Relaxed point defects in SrLaNi8B2 (P6/mmm)

Each is one defect in a periodic cell, named by the atoms that it adds and removes. Nearby atoms may have rearranged, and its site needn't be the most stable one. Unless it was free, the lattice is the bulk crystal's, which may come from another functional.

One interstitial Cu atom (B12CuLa6Ni48Sr6), relaxed in r2SCAN with the lattice free:
73
Lattice="-0.0246 -8.8538 0 7.7297 -4.4057 0 0 0 13.6864" pbc="T T T"
Sr -0.006 -8.844 0.001
Sr 2.613 -4.403 0.033
Ni 3.866 -11.019 1.315
Ni 6.477 -11.006 1.276
Ni 2.605 -8.843 1.328
Ni 7.715 -8.823 1.333
Ni 1.293 -6.667 1.352
Ni 3.892 -6.642 1.378
Ni 6.449 -6.62 1.375
Ni 5.168 -4.382 1.378
Ni 1.318 -2.221 1.376
Cu 6.005 -11.9 3.416
Ni 7.667 -10.276 3.416
Ni 2.655 -10.204 3.416
La 5.158 -8.812 3.416
Ni 2.656 -7.516 3.416
Ni 7.614 -7.437 3.416
Ni 5.17 -5.744 3.416
La 2.194 -4.791 3.416
Ni 3.899 -3.326 3.416
La 0.314 -0.298 3.416
Ni 3.866 -11.019 5.517
Ni 2.605 -8.843 5.505
Ni 7.715 -8.823 5.499
Ni 1.293 -6.667 5.481
Ni 3.892 -6.642 5.454
Ni 6.449 -6.62 5.458
Ni 5.168 -4.382 5.454
Ni 1.318 -2.221 5.457
Ni 6.477 -11.006 5.557
Sr -0.006 -8.844 6.831
B 5.171 -5.862 6.839
Sr 2.613 -4.403 6.8
B 0.022 -2.92 6.85
B 5.161 -11.762 6.872
B 2.568 -10.311 6.873
Sr 5.168 -8.809 6.88
B 2.601 -7.346 6.862
B 0.041 -5.88 6.891
Ni 3.865 -11.041 8.247
Ni 6.458 -11.031 8.248
Ni 2.579 -8.824 8.236
Ni 3.887 -6.595 8.24
Ni 6.463 -6.592 8.235
Ni 0.037 -4.393 8.24
Ni 5.177 -4.393 8.233
Ni 1.314 -2.195 8.244
Ni 1.318 -6.616 8.251
Ni 5.164 -11.77 10.26
Ni 2.582 -10.276 10.26
La 0.011 -8.82 10.26
La 5.173 -8.819 10.26
Ni 2.606 -7.365 10.26
Ni 0.022 -5.852 10.26
Ni 5.191 -5.861 10.26
La 2.608 -4.391 10.26
Ni 0.012 -2.931 10.26
Ni 3.865 -11.041 12.272
Ni 6.458 -11.031 12.271
Ni 2.579 -8.824 12.283
Ni 1.318 -6.616 12.268
Ni 3.887 -6.595 12.279
Ni 6.463 -6.592 12.285
Ni 0.037 -4.393 12.279
Ni 5.177 -4.393 12.286
Ni 1.314 -2.195 12.275
B 5.161 -11.762 13.647
B 2.568 -10.311 13.646
Sr 5.168 -8.809 13.639
B 0.04 -5.88 13.628
B 2.601 -7.346 13.658
B 5.171 -5.862 13.68
B 0.022 -2.92 13.669
